Relaxed structures from a DFT study of O at the (21-31) twin boundary in hcp Ru

They can include metastable forms and reference structures, such as a clean host or a free molecule. Learned potentials proposed many of the starting structures, and made any amorphous part.

A periodic cell (ORu167), relaxed in r2SCAN with the first 24 atoms held:
168
Lattice="8.6692 6.1701 0 -6.474 6.1701 0 0 0 24.8674" pbc="T T T"
Ru -2.416 6.273 0.571
Ru 2.632 6.273 0.571
Ru 7.68 6.273 0.571
Ru -1.919 2.56 0.914
Ru 3.129 2.56 0.914
Ru 1.702 8.73 0.914
Ru -0.534 4.715 1.592
Ru 4.514 4.715 1.592
Ru 3.087 10.885 1.592
Ru 0.551 2.303 1.689
Ru -0.875 8.473 1.689
Ru 4.173 8.473 1.689
Ru -2.361 2.955 23.524
Ru 2.687 2.955 23.524
Ru -3.431 5.287 23.465
Ru 1.617 5.287 23.465
Ru 6.665 5.287 23.465
Ru 1.261 9.125 23.524
Ru 0.234 3.251 24.295
Ru -1.192 9.421 24.295
Ru 3.856 9.421 24.295
Ru -5.105 6.892 24.648
Ru -0.057 6.892 24.648
Ru 4.99 6.892 24.648
Ru -3.015 4.412 2.408
Ru 2.03 4.412 2.409
Ru 0.604 10.582 2.406
Ru -4.115 6.794 2.518
Ru 0.93 6.794 2.517
Ru 5.979 6.793 2.515
Ru -0.162 0.363 3.267
Ru -1.587 6.533 3.269
Ru 3.46 6.532 3.268
Ru -1.242 2.76 3.485
Ru 3.802 2.759 3.483
Ru 2.375 8.928 3.482
Ru 1.274 2.468 4.174
Ru -0.154 8.634 4.168
Ru 4.896 8.634 4.164
Ru -4.863 4.87 4.263
Ru 0.185 4.871 4.276
Ru 5.233 4.869 4.266
Ru -2.34 4.58 5.006
Ru 2.707 4.581 5.003
Ru 1.281 10.75 5.002
Ru 1.639 6.977 5.149
Ru 6.689 6.978 5.146
Ru -3.408 6.98 5.15
Ru 0.542 0.517 5.861
Ru -0.886 6.689 5.873
Ru 4.162 6.684 5.866
Ru -0.531 2.938 6.045
Ru -1.968 9.108 6.034
Ru 3.085 9.105 6.028
Ru 0.564 8.794 6.746
Ru 5.619 8.798 6.745
Ru 1.986 2.63 6.763
Ru -4.133 5.049 6.888
Ru 0.913 5.048 6.898
Ru 5.956 5.044 6.89
Ru -1.603 4.76 7.643
Ru 2.012 10.931 7.636
Ru 3.426 4.76 7.652
Ru -2.662 7.163 7.781
Ru 2.381 7.152 7.772
Ru 7.432 7.157 7.763
Ru -5.198 6.868 8.484
Ru -0.141 6.856 8.504
Ru 4.899 6.861 8.482
Ru -1.25 9.278 8.612
Ru 3.806 9.278 8.599
Ru 0.189 3.112 8.683
Ru -2.316 2.818 9.279
Ru 2.707 2.836 9.349
Ru 1.316 8.978 9.283
Ru -3.438 5.19 9.524
Ru 6.661 5.197 9.536
Ru 1.595 5.183 9.594
Ru -0.56 1.134 10.342
Ru -0.926 4.902 10.315
Ru 4.124 4.908 10.266
Ru 2.701 11.098 10.279
Ru -1.95 7.282 10.365
Ru 3.081 7.288 10.372
Ru -4.456 7.076 10.98
Ru 5.621 7.061 11.03
Ru 0.57 7.061 11.075
Ru -0.475 9.399 11.085
Ru 4.555 9.403 11.073
Ru 0.884 3.248 11.315
Ru 3.434 2.935 11.852
Ru -1.722 2.957 11.911
Ru 1.975 9.103 11.858
Ru 7.298 5.444 12.191
Ru -2.85 5.472 12.21
Ru 2.244 5.467 12.225
O 0.689 2.015 13.017
Ru -0.431 5.891 13.037
Ru 4.615 6.075 12.996
Ru -5.498 6.077 13.057
Ru 4.125 9.754 13.342
Ru -0.917 9.789 13.351
Ru -2.285 7.61 13.978
Ru 2.723 7.616 14.004
Ru -0.946 1.466 14.069
Ru -1.959 3.902 14.09
Ru 3.078 3.85 14.104
Ru 1.664 10.055 14.112
Ru 1.623 1.774 14.827
Ru 0.169 7.917 14.81
Ru 5.202 7.928 14.843
Ru -3.774 5.54 14.949
Ru 1.269 5.503 14.93
Ru 6.331 5.567 14.933
Ru -1.247 5.81 15.671
Ru 3.801 5.804 15.68
Ru 2.355 11.971 15.726
Ru -0.172 3.434 15.88
Ru -1.608 9.574 15.899
Ru 3.445 9.585 15.913
Ru -2.698 3.708 16.583
Ru 2.349 3.704 16.579
Ru 0.923 9.874 16.576
Ru 2.013 7.45 16.655
Ru -3.029 7.474 16.68
Ru 7.058 7.479 16.691
Ru 0.918 1.592 17.413
Ru -0.5 7.765 17.415
Ru 4.532 7.761 17.425
Ru -4.487 5.364 17.573
Ru 0.56 5.366 17.564
Ru 5.606 5.369 17.565
Ru -1.968 5.662 18.288
Ru 3.083 5.657 18.282
Ru 1.655 11.83 18.294
Ru -0.884 3.242 18.424
Ru 4.159 3.239 18.446
Ru 2.729 9.406 18.451
Ru -3.417 3.552 19.16
Ru 1.631 3.551 19.161
Ru 0.201 9.718 19.161
Ru -3.764 7.306 19.308
Ru 1.286 7.303 19.309
Ru 6.33 7.304 19.316
Ru 0.183 1.42 20.061
Ru -1.242 7.589 20.058
Ru 3.803 7.587 20.064
Ru -5.235 5.196 20.192
Ru -0.187 5.193 20.189
Ru 4.862 5.195 20.189
Ru -2.703 5.492 20.904
Ru 2.346 5.49 20.906
Ru 7.392 5.49 20.913
Ru -1.615 3.076 21.027
Ru 3.433 3.073 21.028
Ru 2.004 9.242 21.027
Ru 0.883 3.369 21.713
Ru -0.543 9.54 21.713
Ru 4.504 9.539 21.715
Ru -4.455 7.159 21.965
Ru 0.592 7.16 21.962
Ru 5.639 7.16 21.964
Ru -0.498 1.277 22.692
Ru -1.925 7.447 22.695
Ru 3.123 7.446 22.695
Ru -0.888 5.059 22.79
Ru 4.16 5.059 22.793
Ru 2.734 11.23 22.793

A periodic cell (ORu168), relaxed in r2SCAN with the first 24 atoms held:
169
Lattice="8.6692 6.1701 0 -6.474 6.1701 0 0 0 24.8674" pbc="T T T"
Ru -2.416 6.273 0.571
Ru 2.632 6.273 0.571
Ru 7.68 6.273 0.571
Ru -1.919 2.56 0.914
Ru 3.129 2.56 0.914
Ru 1.702 8.73 0.914
Ru -0.534 4.715 1.592
Ru 4.514 4.715 1.592
Ru 3.087 10.885 1.592
Ru 0.551 2.303 1.689
Ru -0.875 8.473 1.689
Ru 4.173 8.473 1.689
Ru -2.361 2.955 23.524
Ru 2.687 2.955 23.524
Ru -3.431 5.287 23.465
Ru 1.617 5.287 23.465
Ru 6.665 5.287 23.465
Ru 1.261 9.125 23.524
Ru 0.234 3.251 24.295
Ru -1.192 9.421 24.295
Ru 3.856 9.421 24.295
Ru -5.105 6.892 24.648
Ru -0.057 6.892 24.648
Ru 4.99 6.892 24.648
Ru -3.016 4.411 2.398
Ru 2.031 4.412 2.398
Ru 0.605 10.582 2.398
Ru -4.116 6.792 2.507
Ru 0.932 6.792 2.508
Ru 5.98 6.792 2.509
Ru -0.16 0.361 3.256
Ru -1.586 6.531 3.256
Ru 3.462 6.532 3.256
Ru -1.244 2.757 3.474
Ru 3.805 2.758 3.472
Ru 2.378 8.928 3.473
Ru 1.278 2.464 4.154
Ru -0.148 8.634 4.155
Ru 4.898 8.634 4.157
Ru -4.861 4.868 4.253
Ru 0.187 4.868 4.254
Ru 5.234 4.868 4.252
Ru -2.338 4.58 4.987
Ru 2.711 4.579 4.986
Ru 1.285 10.749 4.988
Ru -3.404 6.974 5.13
Ru 1.644 6.974 5.13
Ru 6.693 6.975 5.132
Ru -0.881 6.684 5.848
Ru 0.546 0.515 5.852
Ru 4.167 6.684 5.85
Ru -0.531 2.935 6.016
Ru -1.958 9.105 6.012
Ru 3.092 9.105 6.015
Ru 1.998 2.624 6.718
Ru 0.574 8.793 6.723
Ru 5.623 8.794 6.726
Ru -4.131 5.043 6.873
Ru 0.917 5.041 6.87
Ru 5.965 5.042 6.873
Ru -1.604 4.756 7.622
Ru 3.441 4.757 7.619
Ru 2.018 10.93 7.619
Ru -2.662 7.152 7.746
Ru 2.39 7.153 7.749
Ru 7.437 7.154 7.751
Ru -5.192 6.855 8.469
Ru -0.142 6.858 8.461
Ru 4.906 6.862 8.46
Ru 0.199 3.105 8.593
Ru -1.228 9.272 8.579
Ru 3.816 9.278 8.587
Ru -2.304 2.809 9.276
Ru 2.746 2.808 9.277
Ru 1.314 8.988 9.267
Ru -3.434 5.18 9.518
Ru 1.616 5.19 9.522
Ru 6.658 5.198 9.514
Ru -0.914 4.899 10.246
Ru 4.124 4.922 10.234
Ru -1.959 7.275 10.323
Ru 3.086 7.302 10.334
Ru 2.695 11.074 10.254
Ru -0.539 1.121 10.354
Ru -4.478 7.042 11.004
Ru 0.572 7.078 11.006
Ru 5.615 7.063 11.021
Ru 0.938 3.227 11.084
Ru -0.491 9.422 11.068
Ru 4.555 9.401 11.082
Ru -1.662 2.93 11.85
Ru 3.443 2.926 11.779
Ru 1.965 9.095 11.856
Ru -2.764 5.433 12.194
Ru 2.254 5.498 12.16
Ru 7.276 5.452 12.209
Ru -5.509 6.023 12.992
Ru -0.365 6.044 12.978
Ru 4.628 6.055 13.026
Ru 0.43 3.643 13.353
Ru -0.861 9.787 13.355
Ru 4.129 9.762 13.353
O 2.772 2.162 13.492
Ru -0.949 1.443 13.983
Ru -2.087 7.442 14.039
Ru 2.743 7.625 14.033
Ru -1.997 3.856 14.132
Ru 3.059 4.032 14.076
Ru 1.661 10.042 14.128
Ru 1.431 1.729 14.866
Ru 0.238 7.936 14.857
Ru 5.208 7.928 14.863
Ru -3.785 5.527 14.969
Ru 6.312 5.542 14.969
Ru 1.268 5.566 14.995
Ru 3.792 5.816 15.733
Ru 2.351 11.989 15.699
Ru -1.261 5.776 15.752
Ru -0.196 3.41 15.94
Ru -1.605 9.572 15.902
Ru 3.434 9.593 15.932
Ru -2.709 3.705 16.614
Ru 2.341 3.707 16.598
Ru 0.909 9.87 16.609
Ru -3.034 7.466 16.712
Ru 2.014 7.479 16.72
Ru 7.052 7.477 16.716
Ru -0.518 7.767 17.445
Ru 0.912 1.599 17.458
Ru 4.534 7.769 17.454
Ru -4.5 5.374 17.582
Ru 0.549 5.367 17.588
Ru 5.6 5.362 17.583
Ru -1.971 5.661 18.307
Ru 3.083 5.652 18.304
Ru 1.649 11.827 18.304
Ru -0.897 3.241 18.476
Ru 4.154 3.237 18.46
Ru 2.725 9.411 18.473
Ru -3.429 3.55 19.18
Ru 1.627 3.547 19.173
Ru 0.195 9.721 19.178
Ru -3.765 7.302 19.323
Ru 1.285 7.301 19.33
Ru 6.328 7.302 19.327
Ru 0.178 1.416 20.082
Ru -1.244 7.587 20.072
Ru 3.804 7.588 20.078
Ru -5.239 5.196 20.207
Ru -0.19 5.195 20.207
Ru 4.857 5.195 20.205
Ru -2.707 5.491 20.927
Ru 2.343 5.489 20.923
Ru 7.389 5.49 20.921
Ru -1.62 3.076 21.043
Ru 3.429 3.071 21.038
Ru 2.003 9.243 21.04
Ru 0.879 3.37 21.726
Ru -0.548 9.54 21.725
Ru 4.5 9.542 21.727
Ru -4.459 7.162 21.976
Ru 0.589 7.16 21.974
Ru 5.636 7.16 21.975
Ru -0.501 1.276 22.702
Ru -1.927 7.445 22.706
Ru 3.12 7.445 22.706
Ru -0.888 5.06 22.804
Ru 4.159 5.06 22.802
Ru 2.732 11.23 22.802

A periodic cell (ORu168), relaxed in r2SCAN with the first 24 atoms held:
169
Lattice="8.6692 6.1701 0 -6.474 6.1701 0 0 0 24.8674" pbc="T T T"
Ru -2.416 6.273 0.571
Ru 2.632 6.273 0.571
Ru 7.68 6.273 0.571
Ru -1.919 2.56 0.914
Ru 3.129 2.56 0.914
Ru 1.702 8.73 0.914
Ru -0.534 4.715 1.592
Ru 4.514 4.715 1.592
Ru 3.087 10.885 1.592
Ru 0.551 2.303 1.689
Ru -0.875 8.473 1.689
Ru 4.173 8.473 1.689
Ru -2.361 2.955 23.524
Ru 2.687 2.955 23.524
Ru -3.431 5.287 23.465
Ru 1.617 5.287 23.465
Ru 6.665 5.287 23.465
Ru 1.261 9.125 23.524
Ru 0.234 3.251 24.295
Ru -1.192 9.421 24.295
Ru 3.856 9.421 24.295
Ru -5.105 6.892 24.648
Ru -0.057 6.892 24.648
Ru 4.99 6.892 24.648
Ru -3.017 4.408 2.396
Ru 2.029 4.407 2.393
Ru 0.605 10.578 2.395
Ru -4.118 6.788 2.506
Ru 0.93 6.787 2.505
Ru 5.979 6.788 2.506
Ru -0.161 0.355 3.255
Ru -1.588 6.524 3.251
Ru 3.461 6.525 3.25
Ru -1.246 2.75 3.474
Ru 3.801 2.746 3.466
Ru 2.378 8.919 3.472
Ru 1.274 2.454 4.152
Ru -4.862 4.857 4.249
Ru 0.182 4.856 4.243
Ru 5.233 4.859 4.246
Ru -0.15 8.623 4.151
Ru 4.899 8.623 4.154
Ru -2.339 4.568 4.987
Ru 2.704 4.565 4.969
Ru 1.284 10.74 4.982
Ru -3.409 6.963 5.124
Ru 1.642 6.961 5.121
Ru 6.69 6.965 5.13
Ru 0.541 0.501 5.847
Ru -0.883 6.667 5.841
Ru 4.167 6.676 5.842
Ru -0.531 2.924 6.015
Ru -1.96 9.085 5.996
Ru 3.093 9.093 6.009
Ru 1.996 2.61 6.728
Ru 0.577 8.777 6.712
Ru 5.619 8.789 6.719
Ru -4.134 5.03 6.871
Ru 0.912 5.021 6.875
Ru 5.971 5.026 6.86
Ru -1.61 4.737 7.625
Ru 3.432 4.728 7.572
Ru 2.018 10.916 7.614
Ru -2.666 7.127 7.738
Ru 2.38 7.133 7.742
Ru 7.431 7.138 7.748
Ru -0.145 6.832 8.438
Ru -5.201 6.837 8.467
Ru 4.901 6.841 8.463
Ru -1.237 9.237 8.547
Ru 0.186 3.082 8.603
Ru 3.803 9.247 8.592
Ru -2.318 2.782 9.284
Ru 2.728 2.785 9.266
Ru 1.298 8.969 9.269
Ru -3.448 5.156 9.515
Ru 1.59 5.176 9.472
Ru 6.69 5.181 9.498
Ru 4.195 4.908 10.033
Ru -0.917 4.876 10.272
Ru -1.979 7.243 10.301
Ru 3.055 7.303 10.313
Ru 2.685 11.056 10.271
Ru -0.541 1.117 10.369
Ru -4.494 7.023 10.999
Ru 5.599 7.045 11.02
Ru 0.516 7.074 10.979
Ru 0.963 3.208 11.116
Ru -0.513 9.398 11.065
Ru 4.538 9.384 11.097
Ru 3.482 2.745 11.909
Ru -1.689 2.922 11.869
O 3.558 4.757 11.866
Ru 1.934 9.079 11.875
Ru -2.837 5.469 12.21
Ru 7.254 5.461 12.231
Ru 2.039 5.832 12.45
Ru -5.502 6.067 13.017
Ru 4.609 6.016 13.126
Ru -0.497 6.06 13.075
Ru 0.522 3.63 13.348
Ru -0.866 9.744 13.38
Ru 4.123 9.788 13.365
Ru -0.89 1.478 14.034
Ru -1.96 3.893 14.125
Ru -2.32 7.637 14.094
Ru 2.739 7.694 14.114
Ru 1.665 10.066 14.144
Ru 3.072 3.896 14.163
Ru 1.59 1.769 14.845
Ru 0.173 7.931 14.876
Ru 5.232 7.952 14.868
Ru -3.779 5.563 14.959
Ru 1.258 5.568 15.004
Ru 6.333 5.565 14.984
Ru -1.265 5.822 15.729
Ru 3.801 5.833 15.737
Ru 2.368 12.004 15.716
Ru -0.171 3.434 15.927
Ru -1.603 9.599 15.935
Ru 3.456 9.614 15.946
Ru -2.689 3.73 16.613
Ru 2.351 3.728 16.605
Ru 0.924 9.899 16.617
Ru -3.039 7.487 16.721
Ru 2.018 7.496 16.733
Ru 7.068 7.494 16.714
Ru 0.918 1.614 17.447
Ru -0.511 7.78 17.455
Ru 4.545 7.782 17.451
Ru -4.488 5.391 17.596
Ru 0.558 5.382 17.61
Ru 5.608 5.384 17.603
Ru -1.967 5.67 18.316
Ru 3.083 5.673 18.318
Ru 1.657 11.844 18.309
Ru -0.888 3.253 18.473
Ru 4.158 3.252 18.475
Ru 2.735 9.424 18.478
Ru -3.418 3.566 19.184
Ru 1.629 3.56 19.186
Ru 0.202 9.732 19.186
Ru -3.765 7.315 19.334
Ru 1.284 7.316 19.339
Ru 6.334 7.316 19.332
Ru 0.184 1.427 20.08
Ru -1.244 7.598 20.083
Ru 3.805 7.596 20.081
Ru -5.235 5.206 20.21
Ru -0.188 5.206 20.212
Ru 4.861 5.205 20.211
Ru -2.703 5.498 20.926
Ru 2.345 5.498 20.926
Ru 7.394 5.499 20.924
Ru -1.615 3.081 21.044
Ru 3.432 3.082 21.045
Ru 2.007 9.251 21.045
Ru 0.881 3.376 21.729
Ru -0.545 9.546 21.728
Ru 4.504 9.546 21.726
Ru -4.458 7.165 21.977
Ru 0.59 7.164 21.98
Ru 5.638 7.165 21.977
Ru -0.5 1.279 22.706
Ru -1.926 7.448 22.707
Ru 3.122 7.448 22.708
Ru -0.889 5.063 22.808
Ru 4.161 5.063 22.807
Ru 2.733 11.233 22.806

A periodic cell (ORu167), relaxed in r2SCAN with the first 24 atoms held:
168
Lattice="8.6692 6.1701 0 -6.474 6.1701 0 0 0 24.8674" pbc="T T T"
Ru -2.416 6.273 0.571
Ru 2.632 6.273 0.571
Ru 7.68 6.273 0.571
Ru -1.919 2.56 0.914
Ru 3.129 2.56 0.914
Ru 1.702 8.73 0.914
Ru -0.534 4.715 1.592
Ru 4.514 4.715 1.592
Ru 3.087 10.885 1.592
Ru 0.551 2.303 1.689
Ru -0.875 8.473 1.689
Ru 4.173 8.473 1.689
Ru -2.361 2.955 23.524
Ru 2.687 2.955 23.524
Ru -3.431 5.287 23.465
Ru 1.617 5.287 23.465
Ru 6.665 5.287 23.465
Ru 1.261 9.125 23.524
Ru 0.234 3.251 24.295
Ru -1.192 9.421 24.295
Ru 3.856 9.421 24.295
Ru -5.105 6.892 24.648
Ru -0.057 6.892 24.648
Ru 4.99 6.892 24.648
Ru -3.014 4.412 2.409
Ru 2.032 4.411 2.405
Ru 0.606 10.581 2.406
Ru -4.115 6.792 2.517
Ru 0.933 6.793 2.518
Ru 5.982 6.794 2.516
Ru -0.159 0.363 3.266
Ru -1.586 6.532 3.266
Ru 3.463 6.531 3.266
Ru -1.242 2.756 3.485
Ru 3.804 2.756 3.482
Ru 2.38 8.925 3.483
Ru 1.274 2.464 4.173
Ru -0.149 8.635 4.164
Ru 4.898 8.632 4.166
Ru -4.858 4.869 4.265
Ru 0.185 4.869 4.266
Ru 5.237 4.869 4.266
Ru -2.333 4.575 5.012
Ru 2.709 4.578 4.997
Ru 1.286 10.747 5.001
Ru -3.404 6.974 5.146
Ru 1.644 6.973 5.142
Ru 6.693 6.975 5.142
Ru 0.551 0.517 5.867
Ru -0.885 6.686 5.862
Ru 4.166 6.684 5.869
Ru -1.96 9.106 6.027
Ru 3.088 9.102 6.026
Ru -0.521 2.936 6.064
Ru 0.571 8.79 6.744
Ru 5.62 8.794 6.742
Ru 1.997 2.625 6.751
Ru -4.129 5.049 6.898
Ru 0.918 5.047 6.894
Ru 5.966 5.039 6.889
Ru 3.444 4.751 7.636
Ru 2.025 10.929 7.632
Ru -1.6 4.763 7.653
Ru -2.655 7.145 7.774
Ru 2.374 7.132 7.785
Ru 7.437 7.15 7.758
Ru -5.197 6.871 8.511
Ru -0.153 6.86 8.481
Ru 4.902 6.857 8.478
Ru 0.202 3.102 8.648
Ru -1.236 9.275 8.608
Ru 3.815 9.28 8.603
Ru -2.302 2.804 9.276
Ru 2.748 2.812 9.294
Ru 1.316 8.987 9.28
Ru 1.593 5.198 9.524
Ru 6.675 5.21 9.55
Ru -3.41 5.181 9.557
Ru -0.581 1.115 10.345
Ru 4.095 4.908 10.264
Ru 3.085 7.296 10.35
Ru 2.721 11.083 10.284
Ru -0.893 4.847 10.367
Ru -1.961 7.276 10.37
Ru 5.599 7.045 11.031
Ru -4.503 7.121 11.038
Ru 0.575 7.066 11.02
Ru -0.469 9.408 11.077
Ru 4.551 9.389 11.09
Ru -1.713 2.928 11.839
Ru 3.392 2.961 11.826
O 1.434 2.682 11.858
Ru 1.966 9.091 11.858
Ru 7.277 5.443 12.214
Ru -2.865 5.487 12.233
Ru 2.236 5.521 12.254
Ru -5.513 5.991 13.024
Ru -0.457 6.044 12.998
Ru 4.618 6.062 13.016
Ru 0.49 3.634 13.237
Ru -0.952 9.757 13.336
Ru 4.113 9.757 13.355
Ru -0.901 1.453 13.99
Ru -2.333 7.62 14.018
Ru 2.729 7.616 14.024
Ru -1.977 3.874 14.091
Ru 3.07 3.87 14.116
Ru 1.636 10.028 14.119
Ru 1.58 1.744 14.822
Ru 0.156 7.926 14.823
Ru 5.213 7.924 14.838
Ru -3.785 5.539 14.947
Ru 1.258 5.542 14.919
Ru 6.31 5.541 14.937
Ru -1.269 5.811 15.681
Ru 3.779 5.806 15.688
Ru 2.352 11.976 15.682
Ru -0.171 3.415 15.828
Ru -1.614 9.582 15.907
Ru 3.437 9.582 15.911
Ru -2.694 3.707 16.577
Ru 2.342 3.707 16.585
Ru 0.916 9.878 16.592
Ru -3.042 7.474 16.678
Ru 2.006 7.469 16.68
Ru 7.058 7.472 16.683
Ru 0.906 1.603 17.407
Ru -0.516 7.762 17.418
Ru 4.533 7.764 17.425
Ru -4.498 5.366 17.568
Ru 0.546 5.361 17.563
Ru 5.598 5.369 17.568
Ru -1.974 5.659 18.282
Ru 3.072 5.658 18.285
Ru 1.648 11.83 18.288
Ru -0.893 3.242 18.444
Ru 4.152 3.237 18.451
Ru 2.727 9.409 18.454
Ru -3.423 3.55 19.161
Ru 1.62 3.551 19.16
Ru 0.195 9.721 19.165
Ru -3.771 7.303 19.309
Ru 1.278 7.302 19.308
Ru 6.328 7.304 19.307
Ru 0.179 1.419 20.059
Ru -1.248 7.588 20.062
Ru 3.8 7.588 20.063
Ru -5.24 5.196 20.189
Ru -0.192 5.195 20.185
Ru 4.855 5.196 20.191
Ru -2.707 5.49 20.908
Ru 2.34 5.49 20.908
Ru 7.388 5.491 20.908
Ru -1.619 3.074 21.026
Ru 3.428 3.074 21.027
Ru 2.001 9.243 21.029
Ru 0.88 3.371 21.713
Ru -0.547 9.54 21.715
Ru 4.501 9.54 21.714
Ru -4.459 7.161 21.963
Ru 0.589 7.16 21.966
Ru 5.637 7.16 21.967
Ru -0.501 1.277 22.694
Ru -1.928 7.447 22.694
Ru 3.121 7.446 22.695
Ru -0.889 5.059 22.793
Ru 4.159 5.06 22.793
Ru 2.732 11.229 22.793

A periodic cell (ORu168), relaxed in r2SCAN with the first 24 atoms held:
169
Lattice="8.6692 6.1701 0 -6.474 6.1701 0 0 0 24.8674" pbc="T T T"
Ru -2.416 6.273 0.571
Ru 2.632 6.273 0.571
Ru 7.68 6.273 0.571
Ru -1.919 2.56 0.914
Ru 3.129 2.56 0.914
Ru 1.702 8.73 0.914
Ru -0.534 4.715 1.592
Ru 4.514 4.715 1.592
Ru 3.087 10.885 1.592
Ru 0.551 2.303 1.689
Ru -0.875 8.473 1.689
Ru 4.173 8.473 1.689
Ru -2.361 2.955 23.524
Ru 2.687 2.955 23.524
Ru -3.431 5.287 23.465
Ru 1.617 5.287 23.465
Ru 6.665 5.287 23.465
Ru 1.261 9.125 23.524
Ru 0.234 3.251 24.295
Ru -1.192 9.421 24.295
Ru 3.856 9.421 24.295
Ru -5.105 6.892 24.648
Ru -0.057 6.892 24.648
Ru 4.99 6.892 24.648
Ru -3.014 4.414 2.396
Ru 2.035 4.414 2.398
Ru 0.607 10.584 2.397
Ru -4.111 6.795 2.506
Ru 0.936 6.795 2.508
Ru 5.984 6.794 2.507
Ru -0.154 0.365 3.255
Ru -1.58 6.535 3.255
Ru 3.468 6.535 3.255
Ru -1.237 2.763 3.472
Ru 3.811 2.763 3.472
Ru 2.384 8.933 3.47
Ru 1.286 2.469 4.151
Ru -4.854 4.874 4.25
Ru -0.14 8.639 4.151
Ru 4.906 8.639 4.151
Ru 0.195 4.874 4.25
Ru 5.243 4.874 4.25
Ru -2.329 4.586 4.98
Ru 2.72 4.586 4.985
Ru 1.294 10.756 4.982
Ru -3.393 6.983 5.128
Ru 1.656 6.982 5.131
Ru 6.703 6.982 5.129
Ru 0.557 0.524 5.846
Ru -0.869 6.693 5.845
Ru 4.18 6.693 5.85
Ru -0.517 2.944 6.009
Ru -1.942 9.115 6.01
Ru 3.103 9.113 6.01
Ru 2.013 2.634 6.721
Ru 0.589 8.806 6.721
Ru 5.636 8.803 6.718
Ru -4.117 5.054 6.864
Ru 0.936 5.052 6.868
Ru 5.979 5.055 6.868
Ru -1.588 4.769 7.607
Ru 3.465 4.773 7.616
Ru 2.029 10.937 7.607
Ru -2.644 7.165 7.743
Ru 2.409 7.164 7.748
Ru 7.449 7.164 7.749
Ru -5.178 6.873 8.461
Ru -0.117 6.876 8.451
Ru 4.926 6.87 8.463
Ru 0.216 3.115 8.586
Ru -1.21 9.293 8.585
Ru 3.832 9.286 8.581
Ru -2.292 2.825 9.259
Ru 2.774 2.831 9.26
Ru 1.337 8.989 9.268
Ru -3.411 5.21 9.494
Ru 1.645 5.204 9.51
Ru 6.671 5.204 9.512
Ru -0.878 4.953 10.192
Ru 2.709 11.081 10.216
Ru 4.148 4.92 10.264
Ru -1.928 7.312 10.324
Ru 3.125 7.296 10.345
Ru -0.512 1.145 10.355
Ru -4.427 7.089 10.981
Ru 0.604 7.067 11.017
Ru 0.969 3.25 11.078
Ru 5.676 7.108 11.063
Ru -0.459 9.4 11.08
Ru 4.562 9.446 11.066
Ru 3.42 2.934 11.843
Ru -1.644 3.071 11.757
Ru 2.006 9.076 11.841
Ru 7.324 5.352 12.11
Ru 2.264 5.441 12.213
Ru -2.759 5.495 12.156
Ru -5.383 5.871 12.819
Ru -0.413 6.095 13.002
Ru 4.624 6.07 13.016
Ru 0.412 3.636 13.341
Ru 4.115 9.691 13.369
Ru -0.939 9.759 13.352
Ru -1.467 1.429 13.579
Ru -2.306 7.615 14.027
Ru 2.698 7.597 14.034
Ru -2.032 3.902 14.105
Ru 3.058 3.851 14.117
Ru 1.616 9.996 14.122
O 0.202 0.73 14.2
Ru 1.688 1.817 14.867
Ru 0.147 7.923 14.864
Ru 5.129 7.906 14.905
Ru -3.797 5.519 14.979
Ru 1.239 5.525 14.966
Ru 6.258 5.501 15.002
Ru -1.294 5.798 15.707
Ru 3.745 5.793 15.716
Ru 2.336 11.895 15.795
Ru -0.212 3.413 15.912
Ru -1.619 9.576 15.932
Ru 3.41 9.565 15.949
Ru -2.721 3.692 16.613
Ru 2.323 3.682 16.61
Ru 0.904 9.859 16.62
Ru -3.046 7.466 16.715
Ru 1.993 7.456 16.718
Ru 7.021 7.467 16.747
Ru 0.892 1.593 17.451
Ru -0.53 7.746 17.453
Ru 4.506 7.753 17.477
Ru 0.534 5.341 17.57
Ru -4.511 5.355 17.598
Ru 5.584 5.36 17.581
Ru -1.978 5.645 18.308
Ru 3.061 5.648 18.313
Ru 1.64 11.816 18.318
Ru -0.907 3.232 18.472
Ru 4.14 3.229 18.471
Ru 2.715 9.397 18.484
Ru -3.436 3.541 19.184
Ru 1.611 3.543 19.178
Ru 0.181 9.71 19.183
Ru -3.773 7.295 19.331
Ru 1.268 7.293 19.334
Ru 6.327 7.291 19.323
Ru 0.176 1.409 20.076
Ru -1.255 7.579 20.08
Ru 3.794 7.577 20.085
Ru -5.247 5.19 20.212
Ru -0.197 5.189 20.207
Ru 4.848 5.187 20.215
Ru -2.711 5.483 20.923
Ru 2.334 5.484 20.924
Ru 7.38 5.484 20.932
Ru -1.626 3.065 21.041
Ru 3.423 3.067 21.039
Ru 1.995 9.237 21.044
Ru 0.875 3.364 21.727
Ru -0.553 9.535 21.729
Ru 4.495 9.534 21.728
Ru -4.463 7.157 21.977
Ru 0.584 7.157 21.975
Ru 5.632 7.158 21.981
Ru -0.504 1.271 22.709
Ru -1.931 7.442 22.707
Ru 3.116 7.443 22.708
Ru -0.891 5.057 22.803
Ru 4.156 5.057 22.804
Ru 2.732 11.228 22.806
